Relaxed crystal structures

Ta3O7F (Cmmm), relaxed in r2SCAN:
{"group": "Cmmm", "cell": {"a": 6.625, "b": 10.353, "c": 3.901}, "sites": [["Ta", "2a", 0, 0, 0], ["Ta", "4i", 0, 0.3162, 0], ["F", "2d", 0, 0, 0.5], ["O", "4j", 0, 0.2998, 0.5], ["O", "8p", 0.1898, 0.1415, 0], ["O", "2b", 0.5, 0, 0]]}

Sr2(O2)F2 (C2/m), relaxed in r2SCAN:
{"group": "C2/m", "cell": {"a": 6.798, "b": 4.183, "c": 6.678, "beta": 97.29}, "sites": [["Sr", "4i", 0.2022, 0, 0.7546], ["O", "4i", 0.5659, 0, 0.9182], ["F", "4i", 0.1591, 0, 0.3726]]}
